Relaxed structures from a DFT study of Ti substituting for Ni at the coincidence interface of NiAl(110) with O-terminated α-quartz SiO2(0001)

They can include metastable forms and reference structures, such as a clean host or a free molecule. Learned potentials proposed many of the starting structures, and made any amorphous part.

A periodic cell (Al92Ni91O96Si40Ti), relaxed in r2SCAN with the first 54 atoms held:
320
Lattice="8.5906 0 0 0 20.2483 0 -0.2055 -1.1179 22.9978" pbc="T T T"
Al 0.323 1.729 0.011
Al 5.979 9.548 0.025
Al 0.394 13.598 -0.001
Ni 4.376 11.595 0.145
Ni 4.623 15.631 0.084
Ni 7.573 15.771 0.084
Al 6.074 5.73 0.183
Ni 1.766 19.882 0.2
Ni 4.412 19.917 0.238
Ni 7.407 20.069 0.189
Ni 7.306 3.6 0.286
Ni 2.131 4.267 0.263
Ni 1.568 7.398 0.301
Ni 7.726 11.599 0.334
Ni 4.506 3.777 0.377
Ni 7.671 7.635 0.387
Ni 3.167 9.546 0.438
Ni 1.755 11.624 0.533
O 2.204 10.683 20.132
Si 1.721 12.199 20.113
Si 6.151 -0.818 20.418
Si 1.805 7.101 20.401
Si 5.924 9.851 20.381
Si 6.051 14.707 20.443
Si 1.688 17.089 20.406
Si 5.831 4.633 20.533
Si 1.35 2.234 20.606
O 5.475 0.411 21.19
O 1.165 8.38 21.202
O 6.087 8.532 21.294
O 2.344 15.921 21.348
O 1.01 3.581 21.419
O 5.422 11.062 21.354
O 6.557 13.489 21.383
O 5.229 15.69 21.448
O 6.41 18.176 21.432
O 2.326 6.003 21.451
Al 2.36 9.73 21.535
O 0.728 17.831 21.503
O 6.87 3.853 21.569
O 1.46 12.817 21.64
O 1.416 0.973 21.668
O 4.889 5.296 21.715
Al -0.101 4.444 22.546
Al 3.287 5 22.596
Al 5.874 12.322 22.563
Al 5.809 16.915 22.613
Al 5.644 0.659 22.918
Al 0.334 8.46 22.94
Al 3.006 16.685 22.894
Al 0.069 16.781 22.876
Al 2.833 0.674 22.972
Al 2.891 12.56 22.989
Ni 1.487 14.754 22.977
Ni 4.694 13.749 1.828
Ni 4.655 17.811 1.827
Ni 7.371 17.829 1.767
Ni 7.418 13.755 1.921
Al 3.168 15.763 1.938
Ni 1.732 17.786 1.894
Ni 1.719 1.577 2.046
Ni 7.413 1.673 1.989
Al 0.361 3.681 2.021
Ni 7.473 9.68 2.049
Al 0.326 15.754 1.967
Al 6.049 15.781 1.97
Al 0.265 19.846 2.026
Al 5.997 19.888 2.043
Ni 4.559 1.633 2.054
Ni 4.49 5.693 2.064
Ni 7.556 5.68 2.066
Al 6.002 7.671 2.079
Al 3.191 7.76 2.063
Al 6.045 11.733 2.076
Ni 1.754 13.726 2.098
Al 3.117 19.839 2.104
Al 3.11 3.625 2.243
Al 5.999 3.696 2.195
Ni 1.756 5.726 2.182
Ni 4.719 9.732 2.19
Al 0.376 7.74 2.266
Ni 1.7 9.766 2.329
Al 0.274 11.747 2.32
Al 3.272 11.72 2.253
Al 0.259 17.811 3.892
Al 3.172 17.815 3.918
Al 6.023 17.84 3.946
Al 0.275 1.648 4.046
Ni 1.752 15.783 3.968
Ni 4.6 15.824 3.969
Ni 7.439 15.807 3.975
Ni 1.675 19.851 4.041
Ni 4.584 19.859 4.023
Ni 7.451 19.862 4.024
Al 3.13 1.638 4.1
Al 6.024 1.651 4.073
Ni 7.492 3.672 4.093
Al 0.309 5.705 4.143
Al 6.03 5.689 4.103
Ni 4.61 7.7 4.082
Ni 7.432 7.7 4.104
Al 0.273 13.799 4.105
Al 3.226 13.793 4.079
Al 6.023 13.802 4.067
Ni 1.676 3.675 4.165
Ni 4.579 3.669 4.152
Al 3.156 5.706 4.159
Ni 1.792 7.746 4.179
Al 6.062 9.746 4.166
Al 0.271 9.756 4.215
Al 3.223 9.751 4.208
Ni 1.771 11.766 4.235
Ni 4.661 11.772 4.234
Ni 7.411 11.807 4.233
Ni 7.492 17.838 5.949
Ni 1.705 17.89 5.863
Al 0.334 15.833 6.007
Al 5.99 15.842 5.998
Ni 4.529 17.893 5.954
Al 3.12 19.914 6.033
Al 6.026 19.898 6.014
Ni 1.664 1.679 6.114
Ni 4.586 1.705 6.082
Ni 7.477 1.68 6.105
Al 3.111 3.709 6.146
Al 6.055 3.704 6.143
Ni 4.599 5.702 6.15
Ni 7.481 5.734 6.147
Al 6.026 7.743 6.136
Ni 1.76 13.762 6.088
Al 3.109 15.832 6.075
Al 0.27 19.891 6.054
Al 0.297 3.724 6.184
Ni 1.709 5.765 6.181
Al 0.295 7.769 6.159
Al 3.2 7.757 6.158
Ni 1.738 9.792 6.203
Ni 4.638 9.786 6.244
Ni 7.453 9.791 6.186
Al 0.288 11.817 6.244
Al 3.199 11.802 6.237
Ni 4.581 13.833 6.203
Ni 7.473 13.846 6.228
Al 6.046 11.845 6.27
Ni 7.444 15.884 7.94
Al 0.36 17.823 7.945
Al 3.044 17.893 7.936
Al 5.999 17.892 7.875
Ni 4.562 -0.337 7.973
Al 3.122 1.688 8.041
Al 6.019 1.653 8.048
Ni 4.549 15.903 8.017
Ni 1.669 -0.302 8.088
Ni 7.456 -0.321 8.06
Ni 4.532 3.72 8.107
Al 3.149 5.747 8.148
Al 6.075 5.742 8.108
Ni 1.779 7.785 8.121
Ni 7.434 7.804 8.135
Al 0.275 1.698 8.159
Ni 7.527 3.729 8.21
Al 0.27 5.793 8.223
Ni 4.598 7.763 8.164
Al 0.289 9.804 8.201
Al 3.166 9.801 8.193
Al 6.072 9.832 8.194
Ni 1.739 11.874 8.235
Al 0.493 14.048 8.171
Ni 1.71 3.74 8.275
Ni 4.615 11.826 8.314
Ni 7.455 11.912 8.344
Al 3.184 13.856 8.283
Al 5.953 13.919 8.305
Ni 2.27 15.862 9.238
Ni 4.56 17.894 9.692
Ni 7.378 18.056 9.717
Ni 4.567 1.743 9.895
Ni 6.083 15.944 9.889
Ni 1.787 1.698 9.993
Ni 7.337 1.751 10.002
Al 5.971 3.717 10.04
Ni 1.749 5.731 10.03
Ni 4.66 5.793 9.968
Ni 4.645 9.727 10.023
Ni 7.615 13.915 9.962
Ni 1.621 18.122 9.991
Ni 5.894 -0.363 10.149
Al 3.276 -0.315 10.126
Ni 7.397 5.686 10.15
Ni 0.314 7.702 10.055
Ni 7.449 9.699 10.111
Ni 1.712 9.762 10.05
Al 6.08 7.754 10.22
Al 0.033 16.214 10.213
Al 0.065 -0.225 10.387
Al 3.13 7.748 10.416
Al 3.196 11.671 10.373
Al 0.33 11.813 10.354
Al 3.227 3.771 10.476
Al 6.039 11.827 10.549
Al 0.361 3.654 10.592
Ti 1.611 14.213 10.826
Al 3.909 16.014 11.022
Al 6.051 17.709 11.626
O 7.627 11.257 11.689
O 4.611 12.347 11.702
Al 5.609 1.155 11.941
O 0.318 15.373 11.93
O 3.231 14.563 12.011
Al 0.94 7.992 12.215
Al 1.337 18.549 12.246
O 0.19 -0.334 12.347
O 0.623 4.176 12.313
O 3.622 4.163 12.264
Al 5.252 5.402 12.291
O 7.06 5.604 12.321
O 2.766 7.972 12.298
O 4.44 17.157 12.456
Si 4.053 13.39 12.845
O 7.025 1.564 12.866
O 7.115 17.192 12.908
O 4.386 1.698 13.06
O 0.449 9.38 13.108
O 2.731 19.157 13.069
Si 8.335 5.172 13.192
O 4.96 6.829 13.2
Si 8.163 10.701 13.169
Si 8.241 16.127 13.214
Si 8.2 0.703 13.486
Si 3.994 3.157 13.495
Si 3.819 7.846 13.551
O 5.24 14.182 13.6
Si 3.941 18.259 13.562
O 0.634 6.584 13.7
O 0.935 17.182 13.676
O 0.465 11.928 13.785
O 5.237 19.194 13.845
O 5.295 4.142 13.934
O 3.05 12.605 13.858
O 0.773 1.676 14.019
O 4.445 9.283 13.97
O 6.837 10.424 14.029
O 7.695 15.035 14.282
O 7.79 4.58 14.615
O 7.621 -0.221 14.706
O 2.937 3.072 14.708
Si 1.767 12.093 14.745
O 2.963 7.25 14.789
Si 6.237 14.532 14.838
O 3.382 17.422 14.845
Si 5.722 9.657 14.891
Si 1.798 17.259 15.127
Si 6.128 -0.646 15.153
Si 1.753 2.085 15.219
Si 6.305 4.38 15.221
Si 1.447 6.92 15.172
O 2.001 10.678 15.489
O 6.288 8.308 15.595
O 6.385 13.159 15.657
O 1.484 15.837 15.745
O 5.621 15.691 15.783
O 5.402 0.579 15.907
O 2.28 0.71 15.87
O 0.889 8.252 15.899
O 1.478 13.21 15.874
O 5.821 5.697 16.007
O 5.282 10.718 16.017
O 1.249 18.489 15.985
O 6.215 3.086 16.148
O 1.436 5.619 16.108
O 6.167 18.302 16.074
O 1.001 2.958 16.356
Si 1.513 9.597 16.601
Si 6.052 7.148 16.694
Si 5.745 12.098 16.701
Si 1.522 14.567 16.732
Si 1.78 -0.475 16.837
Si 5.825 16.922 16.821
Si 5.683 1.783 16.94
Si 1.265 4.355 17.115
O 4.398 12.657 17.377
O 2.813 9.216 17.468
O 0.345 10.222 17.525
O 7.386 7.037 17.609
O 4.766 7.479 17.602
O 2.884 14.721 17.584
O 0.553 0.021 17.741
O 4.29 2.155 17.675
O 0.2 14.637 17.657
O 7.14 16.674 17.713
O 4.474 17.087 17.706
O 3.071 19.331 17.676
O 6.881 11.864 17.796
O 6.824 1.335 17.97
O 2.615 4.21 18.029
O -0.086 4.631 17.971
Si 3.846 13.738 18.432
Si 3.876 8.525 18.458
Si 8.056 11.097 18.565
Si 8.186 15.825 18.577
Si 3.91 18.324 18.607
Si 8.088 0.711 18.742
Si 7.959 5.981 18.686
Si 3.624 3.15 18.756
O 5.12 14.414 19.149
O 0.854 16.699 19.08
O 4.835 9.603 19.183
O 0.365 12.264 19.25
O 5.224 19.048 19.155
O 0.657 6.588 19.415
O 0.202 1.936 19.521
O 4.866 3.872 19.507
O 3.074 7.683 19.587
O 2.915 13.11 19.565
O 6.752 5.649 19.702
O 7.366 10.17 19.689
O 7.597 -0.404 19.792
O 2.777 2.321 19.849
O 2.959 17.921 19.842
O 7.436 15.321 19.896

A periodic cell (Al92Ni91O96Si40Ti), relaxed in r2SCAN with the first 54 atoms held:
320
Lattice="8.5906 0 0 0 20.2483 0 -0.2055 -1.1179 22.9978" pbc="T T T"
Al 0.323 1.729 0.011
Al 5.979 9.548 0.025
Al 0.394 13.598 -0.001
Ni 4.376 11.595 0.145
Ni 4.623 15.631 0.084
Ni 7.573 15.771 0.084
Al 6.074 5.73 0.183
Ni 1.766 19.882 0.2
Ni 4.412 19.917 0.238
Ni 7.407 20.069 0.189
Ni 7.306 3.6 0.286
Ni 2.131 4.267 0.263
Ni 1.568 7.398 0.301
Ni 7.726 11.599 0.334
Ni 4.506 3.777 0.377
Ni 7.671 7.635 0.387
Ni 3.167 9.546 0.438
Ni 1.755 11.624 0.533
O 2.204 10.683 20.132
Si 1.721 12.199 20.113
Si 6.151 -0.818 20.418
Si 1.805 7.101 20.401
Si 5.924 9.851 20.381
Si 6.051 14.707 20.443
Si 1.688 17.089 20.406
Si 5.831 4.633 20.533
Si 1.35 2.234 20.606
O 5.475 0.411 21.19
O 1.165 8.38 21.202
O 6.087 8.532 21.294
O 2.344 15.921 21.348
O 1.01 3.581 21.419
O 5.422 11.062 21.354
O 6.557 13.489 21.383
O 5.229 15.69 21.448
O 6.41 18.176 21.432
O 2.326 6.003 21.451
Al 2.36 9.73 21.535
O 0.728 17.831 21.503
O 6.87 3.853 21.569
O 1.46 12.817 21.64
O 1.416 0.973 21.668
O 4.889 5.296 21.715
Al -0.101 4.444 22.546
Al 3.287 5 22.596
Al 5.874 12.322 22.563
Al 5.809 16.915 22.613
Al 5.644 0.659 22.918
Al 0.334 8.46 22.94
Al 3.006 16.685 22.894
Al 0.069 16.781 22.876
Al 2.833 0.674 22.972
Al 2.891 12.56 22.989
Ni 1.487 14.754 22.977
Ni 4.707 13.747 1.829
Ni 4.666 17.806 1.835
Ni 7.384 17.83 1.775
Ni 7.435 13.757 1.917
Al 3.182 15.763 1.942
Ni 1.745 17.785 1.899
Ni 1.729 1.587 2.047
Ni 7.424 1.666 1.99
Al 0.366 3.679 2.019
Al 0.337 15.754 1.966
Al 6.065 15.78 1.973
Al 0.279 19.843 2.034
Al 6.005 19.884 2.049
Ni 4.568 1.63 2.059
Ni 4.503 5.692 2.066
Ni 7.564 5.675 2.064
Al 6.014 7.67 2.079
Al 3.205 7.756 2.057
Ni 7.488 9.68 2.051
Al 6.062 11.731 2.067
Ni 1.766 13.725 2.095
Al 3.125 19.836 2.114
Al 3.124 3.624 2.244
Al 6.008 3.689 2.197
Ni 1.769 5.724 2.181
Ni 4.729 9.733 2.188
Al 0.383 7.733 2.263
Ni 1.708 9.754 2.322
Al 0.288 11.745 2.322
Al 3.277 11.717 2.251
Al 0.294 17.809 3.914
Al 3.19 17.812 3.94
Al 6.061 13.802 4.047
Ni 1.766 15.78 3.958
Ni 4.641 15.824 3.978
Ni 7.476 15.808 3.99
Al 6.054 17.835 3.953
Ni 4.605 19.846 4.038
Ni 7.476 19.858 4.035
Al 0.291 1.641 4.054
Al 3.149 1.628 4.109
Al 6.041 1.644 4.079
Ni 7.507 3.668 4.1
Al 0.321 5.698 4.14
Al 6.051 5.683 4.104
Ni 4.627 7.695 4.076
Ni 7.453 7.697 4.1
Al 0.311 13.796 4.114
Al 3.247 13.791 4.074
Ni 1.695 19.851 4.066
Ni 1.687 3.667 4.151
Ni 4.598 3.663 4.157
Al 3.171 5.698 4.155
Ni 1.808 7.738 4.17
Al 3.245 9.749 4.205
Al 6.087 9.738 4.161
Al 0.296 9.751 4.218
Ni 1.788 11.761 4.24
Ni 4.706 11.77 4.201
Ni 7.442 11.796 4.241
Ni 1.731 17.852 5.915
Al 0.375 15.814 6.045
Al 3.175 15.833 6.022
Al 6.061 15.84 6.036
Ni 7.527 17.829 5.967
Ni 4.591 17.883 5.977
Al 6.06 19.89 6.025
Ni 1.688 1.662 6.122
Ni 4.611 1.694 6.097
Ni 7.502 1.666 6.112
Al 3.126 3.692 6.14
Ni 4.619 5.682 6.135
Al 3.217 7.749 6.141
Al 6.051 7.725 6.128
Ni 1.807 13.792 6.137
Al 0.302 19.88 6.083
Al 3.147 19.899 6.052
Al 0.316 3.711 6.185
Al 6.081 3.692 6.152
Ni 7.509 5.734 6.164
Ni 1.722 5.754 6.161
Al 0.325 7.766 6.157
Ni 1.774 9.799 6.206
Ni 4.69 9.765 6.239
Ni 7.476 9.768 6.189
Al 3.277 11.799 6.185
Ni 4.669 13.836 6.154
Ni 7.484 13.832 6.191
Al 0.32 11.809 6.251
Al 6.089 11.818 6.273
Al 3.103 17.911 7.939
Al 6.079 17.863 7.905
Ni 4.615 -0.35 7.98
Ni 4.538 15.916 8.005
Ni 7.605 15.86 8.04
Al 0.37 17.88 7.99
Ni 7.475 -0.345 8.093
Al 6.061 1.649 8.064
Al 3.146 1.666 8.053
Ni 4.539 3.698 8.108
Al 3.157 5.738 8.111
Al 6.084 5.716 8.109
Ni 4.613 7.743 8.128
Ni 1.814 7.804 8.127
Ni 7.446 7.78 8.121
Ni 1.694 -0.326 8.185
Al 0.298 1.68 8.169
Ni 7.57 3.725 8.233
Al 0.308 5.785 8.226
Al 0.323 9.808 8.199
Al 3.233 9.785 8.183
Ni 1.911 11.859 8.157
Al 0.408 13.853 8.159
Al 3.281 13.858 8.184
Ni 1.818 15.854 8.202
Ni 1.732 3.716 8.262
Al 6.131 9.791 8.255
Ni 4.69 11.795 8.299
Al 6.022 13.935 8.282
Ni 7.422 11.856 8.434
Ni 4.61 17.89 9.683
Ni 7.437 17.931 9.788
Ni 4.605 1.708 9.897
Ni 6.056 15.944 9.864
Ni 1.804 1.677 10.009
Ni 7.385 1.736 10.03
Al 5.993 3.705 10.035
Ni 1.827 5.693 10.03
Ni 4.617 5.75 9.951
Ni 0.352 7.692 10.041
Ni 7.561 13.904 10.037
Ni 1.76 17.913 10.022
Al 3.307 -0.342 10.125
Ni 7.424 5.697 10.14
Ni 4.672 9.735 10.051
Ni 1.758 9.844 10.057
Ni 1.9 13.919 10.088
Ni 5.945 -0.404 10.155
Al 5.99 7.686 10.166
Al 0.542 11.989 10.152
Al 0.105 -0.289 10.34
Al 3.273 11.748 10.31
Al 0.289 16.019 10.256
Al 3.116 7.783 10.414
Al 3.25 3.712 10.476
Al 0.392 3.663 10.609
Al 6.02 11.991 10.598
Ti 7.784 9.601 10.713
Al 3.415 16.313 10.985
O 4.481 12.493 11.615
Al 5.933 17.733 11.66
O 3.082 14.7 11.754
Al 5.598 1.114 11.936
O 7.08 11.168 11.915
O -0.044 15.345 11.885
Al 0.913 7.87 12.228
Al 1.276 18.412 12.244
O 0.178 -0.416 12.283
O 3.639 4.113 12.265
Al 5.217 5.375 12.277
O 7.021 5.587 12.348
O 0.602 4.167 12.35
O 2.699 8.065 12.369
O 4.317 17.183 12.445
O 0.019 9.354 12.688
Si 3.849 13.59 12.685
O 7.068 1.534 12.771
O 6.954 17.249 12.983
O 4.427 1.66 13.103
O 2.601 19.118 13.117
Si 8.292 5.151 13.213
O 4.889 6.804 13.167
Si 7.937 10.736 13.24
Si 8.036 16.107 13.193
Si 8.193 0.629 13.425
Si 4 3.119 13.507
O 5.021 14.325 13.535
Si 3.804 7.857 13.567
Si 3.833 18.241 13.594
O 0.615 6.596 13.704
O 0.4 11.864 13.698
O 2.877 12.741 13.703
O 0.809 17.108 13.661
O 5.114 19.188 13.88
O 0.76 1.586 14.005
O 5.277 4.123 13.962
O 4.497 9.272 13.977
O 7.508 15.019 14.285
O 6.957 10.353 14.428
O 7.553 -0.279 14.626
O 2.907 3.035 14.685
O 7.763 4.602 14.655
Si 1.699 12.129 14.652
O 2.968 7.248 14.819
Si 6.04 14.509 14.794
O 3.277 17.352 14.844
Si 5.686 9.577 15.032
Si 6.085 -0.714 15.142
Si 1.682 17.223 15.107
Si 1.727 2.045 15.199
Si 1.445 6.926 15.185
Si 6.283 4.328 15.251
O 1.988 10.705 15.397
O 6.136 13.059 15.501
O 6.203 8.175 15.632
O 0.88 8.303 15.821
O 1.388 13.199 15.822
O 1.364 15.827 15.779
O 2.27 0.696 15.886
O 5.498 15.6 15.856
O 1.178 18.488 15.948
O 5.404 0.489 15.969
O 6.147 18.206 16.024
O 6.234 2.989 16.111
O 1.407 5.633 16.124
O 5.763 5.585 16.111
O 5.175 10.603 16.156
O 0.973 2.954 16.311
Si 1.532 9.634 16.549
Si 5.686 12.045 16.687
Si 1.482 14.533 16.721
Si 1.755 -0.51 16.821
Si 6.009 7.047 16.761
Si 5.8 16.859 16.831
Si 5.686 1.726 16.955
Si 1.257 4.332 17.099
O 2.831 9.204 17.404
O 0.388 10.244 17.505
O 4.393 12.594 17.457
O 2.884 14.667 17.514
O 7.388 6.986 17.608
O 3.047 19.269 17.643
O 0.545 -0.002 17.743
O 4.299 2.136 17.681
O 4.748 7.424 17.678
O 6.945 11.899 17.663
O 0.21 14.579 17.713
O 7.149 16.617 17.678
O 4.486 17.062 17.758
O 6.823 1.323 18.003
O 2.619 4.182 17.992
O -0.076 4.594 17.985
Si 3.836 13.736 18.435
Si 3.863 8.536 18.455
Si 8.058 11.116 18.518
Si 8.192 15.803 18.58
Si 3.907 18.318 18.614
Si 3.629 3.141 18.748
Si 7.974 5.948 18.695
Si 8.094 0.694 18.753
O 5.11 14.421 19.149
O 0.856 16.692 19.077
O 4.819 9.607 19.189
O 5.213 19.07 19.152
O 0.358 12.255 19.253
O 0.669 6.571 19.41
O 0.211 1.926 19.517
O 4.864 3.884 19.497
O 3.047 7.718 19.585
O 7.33 10.19 19.621
O 2.888 13.146 19.575
O 6.763 5.642 19.712
O 7.606 -0.419 19.805
O 2.779 2.329 19.851
O 7.432 15.334 19.905
O 2.954 17.934 19.855

A periodic cell (Al92Ni91O96Si40Ti), relaxed in r2SCAN with the first 54 atoms held:
320
Lattice="8.5906 0 0 0 20.2483 0 -0.2055 -1.1179 22.9978" pbc="T T T"
Al 0.323 1.729 0.011
Al 5.979 9.548 0.025
Al 0.394 13.598 -0.001
Ni 4.376 11.595 0.145
Ni 4.623 15.631 0.084
Ni 7.573 15.771 0.084
Al 6.074 5.73 0.183
Ni 1.766 19.882 0.2
Ni 4.412 19.917 0.238
Ni 7.407 20.069 0.189
Ni 7.306 3.6 0.286
Ni 2.131 4.267 0.263
Ni 1.568 7.398 0.301
Ni 7.726 11.599 0.334
Ni 4.506 3.777 0.377
Ni 7.671 7.635 0.387
Ni 3.167 9.546 0.438
Ni 1.755 11.624 0.533
O 2.204 10.683 20.132
Si 1.721 12.199 20.113
Si 6.151 -0.818 20.418
Si 1.805 7.101 20.401
Si 5.924 9.851 20.381
Si 6.051 14.707 20.443
Si 1.688 17.089 20.406
Si 5.831 4.633 20.533
Si 1.35 2.234 20.606
O 5.475 0.411 21.19
O 1.165 8.38 21.202
O 6.087 8.532 21.294
O 2.344 15.921 21.348
O 1.01 3.581 21.419
O 5.422 11.062 21.354
O 6.557 13.489 21.383
O 5.229 15.69 21.448
O 6.41 18.176 21.432
O 2.326 6.003 21.451
Al 2.36 9.73 21.535
O 0.728 17.831 21.503
O 6.87 3.853 21.569
O 1.46 12.817 21.64
O 1.416 0.973 21.668
O 4.889 5.296 21.715
Al -0.101 4.444 22.546
Al 3.287 5 22.596
Al 5.874 12.322 22.563
Al 5.809 16.915 22.613
Al 5.644 0.659 22.918
Al 0.334 8.46 22.94
Al 3.006 16.685 22.894
Al 0.069 16.781 22.876
Al 2.833 0.674 22.972
Al 2.891 12.56 22.989
Ni 1.487 14.754 22.977
Ni 4.697 13.73 1.827
Ni 4.66 17.791 1.84
Ni 7.373 17.812 1.773
Ni 7.429 13.733 1.918
Al 3.174 15.746 1.942
Ni 1.734 17.773 1.907
Ni 7.421 1.648 2.004
Al 0.362 3.655 2.045
Al 3.205 7.728 2.047
Ni 7.486 9.662 2.046
Al 0.328 15.736 1.97
Al 6.058 15.758 1.977
Al 0.265 19.819 2.044
Ni 1.72 1.554 2.058
Ni 4.564 1.609 2.071
Ni 7.543 5.646 2.085
Ni 4.509 5.667 2.083
Al 6.016 7.644 2.088
Al 6.049 11.709 2.057
Ni 1.759 13.708 2.093
Al 3.124 19.81 2.12
Al 6.001 19.863 2.059
Al 6.002 3.657 2.213
Ni 1.77 5.698 2.195
Ni 4.729 9.704 2.178
Al 3.269 11.684 2.243
Al 3.111 3.594 2.256
Al 0.368 7.686 2.267
Ni 1.688 9.712 2.3
Al 0.289 11.716 2.312
Al 0.267 17.765 3.925
Al 3.184 17.766 3.945
Al 6.034 13.75 4.041
Ni 1.753 15.745 3.957
Ni 7.457 15.75 4.002
Ni 4.621 15.77 3.982
Al 6.036 17.785 3.965
Al 0.283 1.592 4.08
Al 3.133 1.577 4.126
Al 6.027 1.595 4.107
Ni 7.498 3.618 4.135
Al 6.033 5.626 4.141
Ni 4.615 7.648 4.075
Ni 7.445 7.635 4.115
Al 6.077 9.68 4.14
Al 0.303 13.747 4.105
Al 3.223 13.742 4.076
Ni 1.686 19.799 4.067
Ni 4.594 19.799 4.058
Ni 7.453 19.81 4.059
Ni 1.689 3.615 4.209
Ni 4.575 3.609 4.18
Al 0.319 5.639 4.165
Al 3.165 5.639 4.181
Ni 1.808 7.683 4.154
Al 0.291 9.692 4.199
Al 3.225 9.691 4.177
Ni 1.782 11.707 4.228
Ni 4.676 11.715 4.196
Ni 7.424 11.747 4.198
Ni 1.722 17.79 5.898
Al 0.356 15.741 6.04
Al 3.14 15.746 6.034
Al 6.035 15.752 6.048
Ni 4.572 17.787 6.006
Ni 7.478 17.763 5.992
Ni 4.563 1.602 6.124
Ni 7.489 1.583 6.138
Al 6.047 7.623 6.141
Al 0.317 7.664 6.149
Al 3.218 7.657 6.136
Ni 7.463 9.673 6.145
Ni 1.775 13.697 6.148
Al 0.284 19.799 6.1
Al 3.136 19.809 6.081
Al 6.022 19.805 6.07
Ni 1.686 1.56 6.154
Al 3.107 3.61 6.225
Al 6.049 3.604 6.18
Ni 4.579 5.597 6.197
Ni 7.502 5.626 6.194
Ni 1.733 5.674 6.201
Ni 1.766 9.701 6.18
Ni 4.668 9.671 6.178
Al 0.298 11.713 6.217
Al 3.228 11.708 6.196
Al 6.068 11.732 6.229
Ni 4.623 13.736 6.157
Ni 7.467 13.746 6.155
Al 0.322 3.622 6.257
Ni 7.593 15.745 8.028
Ni 4.488 15.775 8.028
Al 6.028 17.744 7.975
Al 0.348 17.759 7.953
Al 3.077 17.782 7.967
Al 6.018 1.536 8.063
Al 3.126 1.57 8.125
Ni 4.614 7.633 8.144
Ni 1.828 7.704 8.083
Al 0.296 9.685 8.128
Al 3.242 9.688 8.135
Al 6.108 9.675 8.141
Al 0.366 13.71 8.137
Ni 4.555 19.767 8.065
Ni 7.447 19.778 8.123
Al 0.267 1.568 8.199
Ni 4.548 3.592 8.193
Al 3.115 5.626 8.24
Al 6.046 5.612 8.152
Ni 7.475 7.631 8.153
Ni 1.806 11.717 8.216
Al 3.224 13.711 8.193
Al 5.977 13.818 8.232
Ni 1.703 19.807 8.189
Ni 7.497 3.605 8.259
Al 0.32 5.671 8.28
Ni 4.664 11.7 8.251
Ni 1.777 15.692 8.281
Ni 7.412 11.754 8.356
Ni 1.677 3.658 8.601
Ni 4.538 17.704 9.769
Ni 7.486 17.769 9.795
Ni 7.518 13.791 9.934
Ni 6.077 15.802 9.851
Ni 1.75 1.428 10.039
Ni 4.644 1.442 9.969
Ni 1.736 9.747 9.956
Ni 4.73 9.694 9.983
Ni 1.655 17.787 9.964
Ni 7.262 1.514 10.056
Al 5.968 3.571 10.138
Ni 4.61 5.681 10.067
Ni 0.484 7.532 10.065
Ni 7.545 9.559 10.053
Ni 1.776 13.645 10.082
Ni 7.365 5.622 10.157
Al 6.073 7.692 10.18
Ni 5.932 19.641 10.205
Al 3.264 11.626 10.333
Al 0.317 11.716 10.348
Al 0.251 15.818 10.34
Al 3.277 15.778 10.35
Al 0.066 -0.438 10.373
Al 3.295 3.329 10.417
Al 3.252 7.806 10.402
Al 3.286 19.68 10.45
Al 0.166 3.315 10.552
Al 6.061 11.718 10.606
Ti 1.638 5.579 10.715
O 4.553 12.345 11.629
O 3.149 14.536 11.667
Al 6.006 17.482 11.664
O 7.596 11.467 11.77
Al 1.11 8.696 11.939
Al 5.533 0.869 12.141
O 3.181 3.942 12.116
O 0.611 4.422 12.091
O 0.205 15.327 12.055
Al 1.347 18.362 12.195
Al 5.392 5.633 12.265
O 7.133 5.838 12.345
O 0.301 -0.432 12.355
O 2.751 8.069 12.358
O 2.92 19.195 12.515
Si 3.929 13.503 12.663
O 4.627 17.165 12.717
O 7.056 1.427 12.787
O 7.244 17.376 12.888
O 4.403 1.765 13.114
Si 8.339 5.263 13.213
O 4.995 7.013 13.187
O 0.387 9.583 13.195
Si 8.061 10.887 13.259
Si 8.209 16.178 13.257
Si 8.267 0.64 13.439
Si 3.851 3.209 13.384
Si 4.032 18.438 13.433
O 5.119 14.258 13.493
Si 3.783 7.91 13.623
O 5.128 4.301 13.737
O 2.926 12.715 13.704
O 0.991 17.238 13.698
O 5.243 19.542 13.715
O 0.78 1.708 13.948
O 0.648 6.443 13.904
O 0.332 12.086 13.939
O 6.705 10.509 14.025
O 4.332 9.35 14.122
O 7.679 4.396 14.429
O 7.544 15.195 14.368
O 7.677 -0.208 14.713
O 2.891 3.132 14.686
Si 1.746 12.216 14.731
O 3.003 7.157 14.821
Si 6.076 14.579 14.778
O 3.295 17.97 14.8
Si 5.674 9.701 14.952
Si 6.163 -0.614 15.099
Si 6.185 4.381 15.056
Si 1.827 17.405 15.145
Si 1.721 2.124 15.192
Si 1.474 6.91 15.249
O 2.011 10.791 15.474
O 6.301 8.341 15.585
O 6.255 13.175 15.55
O 1.751 15.932 15.711
O 2.229 0.723 15.819
O 5.418 15.653 15.805
O 6.11 18.205 15.802
O 5.847 5.72 15.881
O 0.959 8.313 15.876
O 1.579 13.326 15.89
O 5.452 0.499 16.012
O 5.996 3.074 15.951
O 5.299 10.717 16.136
O 1.159 18.502 16.101
O 0.973 2.996 16.334
O 1.446 5.685 16.29
Si 6.05 7.147 16.645
Si 1.539 9.679 16.571
Si 5.725 12.162 16.697
Si 1.581 14.689 16.727
Si 5.731 16.943 16.738
Si 1.714 -0.408 16.855
Si 5.636 1.819 16.911
Si 1.242 4.352 17.176
O 4.377 12.717 17.375
O 2.833 9.283 17.453
O 0.344 10.283 17.489
O 0.183 14.811 17.527
O 7.371 6.994 17.576
O 4.756 7.478 17.554
O 4.383 17.231 17.591
O 0.462 0.151 17.678
O 4.246 2.153 17.663
O 2.853 14.795 17.709
O 7.027 16.741 17.688
O 2.978 -0.785 17.767
O 6.915 12 17.757
O 6.808 1.545 17.972
O -0.122 4.591 18.025
O 2.579 4.174 18.097
Si 3.87 8.528 18.428
Si 8.046 11.158 18.527
Si 3.831 13.764 18.463
Si 8.129 15.912 18.528
Si 3.863 18.4 18.596
Si 8.029 0.809 18.723
Si 7.941 5.975 18.692
Si 3.617 3.126 18.783
O 0.793 16.766 19.091
O 4.83 9.575 19.195
O 0.377 12.298 19.237
O 5.11 14.434 19.161
O 5.205 19.06 19.16
O 0.631 6.586 19.434
O 0.191 1.978 19.533
O 4.871 3.849 19.516
O 3.05 7.67 19.54
O 7.334 10.221 19.637
O 2.943 13.09 19.602
O 7.556 -0.35 19.737
O 6.722 5.672 19.706
O 7.418 15.319 19.839
O 2.958 17.907 19.832
O 2.792 2.281 19.878
